Relaxed crystal structures

Nb4Fe7Ge6 (Im-3m), relaxed in PBEsol:
{"group": "Im-3m", "cell": {"a": 7.64}, "sites": [["Nb", "8c", 0.25, 0.25, 0.25], ["Fe", "2a", 0, 0, 0], ["Fe", "12d", 0.25, 0, 0.5], ["Ge", "12e", 0.3112, 0, 0]]}

Zr4Fe6Ge7 (Im-3m), relaxed in PBEsol:
{"group": "Im-3m", "cell": {"a": 7.935}, "sites": [["Zr", "8c", 0.25, 0.25, 0.25], ["Ge", "2a", 0, 0, 0], ["Fe", "12d", 0.25, 0, 0.5], ["Ge", "12e", 0.3331, 0, 0]]}
